Computed properties of NbMoCdC (P-3m1)

NbMoCdC was built from NbVInC (P-3m1; itself a constructed crystal) by replacing V by Mo, then replacing In by Cd.

How was it computed?
We optimised the atoms and lattice with plane-wave r2SCAN in our DFT code, keeping the symmetry. We then ran the hybrid HSE06 (our DFT code) on the result. For comparison we relaxed it with PBEsol (our DFT code) and the machine-learned potential PET-OMAD-S.

Computing times, on virtual CPUs of a shared AMD EPYC server
Method | k-points | One run
r2SCAN (our DFT code) | 15×15×3 | 51 s on 1 CPU
r2SCAN (GPAW) | 15×15×3 | not given
PBEsol (our DFT code) | 15×15×3 | 32 s on 1 CPU
r2SCAN+SOC (our DFT code) | 15×15×3 | 72 s on 4 CPUs
MS0 (VASP) | 15×15×3 | not given
HSE06 (our DFT code) | 12×12×3 | 25 s on 8 CPUs
HSEsol (our DFT code) | 12×12×3 | 22 s on 8 CPUs
PET-OMAD-S | n/a | 1.4 s on 1 CPU
PBEsol+DMFT (w2dynamics) | 14×14×4 | not given
One run is the wall time to compute the 8-atom cell from scratch, at fixed geometry with those k-points, plus any analysis of its bands, orbitals and charges, which differs between methods. DMFT's k-points and times are for primitive cells, which can have fewer atoms, and one run covers its bands and all the iterations of its loop.

The formation energy's elemental references include diamond-cubic C. HSE06 tends to make a metal's bands too wide and its moments too large, so a GGA is often nearer to measurement. The density of states is a broadened average over interpolated bands, and can be 20% or more from the value at the Fermi level itself.

Where are the atoms?
The crystal is trigonal (P-3m1). Its primitive cell in extended XYZ format, in Å:
8
Lattice="3.1246 0 0 -1.5623 2.706 0 0 0 14.3704" pbc="T T T"
C 0 0 0
C 0 0 7.185
Mo 0 1.804 6.089
Mo 1.562 0.902 8.282
Nb 0 1.804 1.197
Nb 1.562 0.902 13.173
Cd 0 1.804 10.69
Cd 1.562 0.902 3.68

What is known of its stability?
At 0 K, PBEsol finds no imaginary vibration at the zone centre.

What does the calculation predict?
Property | r2SCAN | HSE06 | PBEsol | PET-OMAD-S
Formation energy (eV/atom) | −0.202 | n/a | −0.208 | −0.185
Volume per atom (Å³) | 15.19 | n/a | 14.84 | 14.78
Bulk modulus (GPa) | n/a | n/a | 172 | 143
Density of states at E_F (states/eV per atom) | 0.56 | 0.44 | 0.58 | n/a
Shear modulus (GPa) | n/a | n/a | 95 | 69
Debye temperature from elasticity (K) | n/a | n/a | 443 | 380
Highest phonon at Γ (cm⁻¹) | n/a | n/a | 681 | 701

It has no band gap in r2SCAN, and the states at the Fermi level are mainly Mo d and Nb d. It has none in HSE06 or HSEsol either. Dynamical mean-field theory (PBEsol+DMFT in w2dynamics; U = 3.2 eV and J = 0.53 eV on Mo d; U = 3 eV and J = 0.48 eV on Nb d) describes the paramagnet at 600 K. Such results depend on U and J. The paramagnet is a Fermi liquid. It has a mass enhancement of 1.1 and no large unscreened d moment.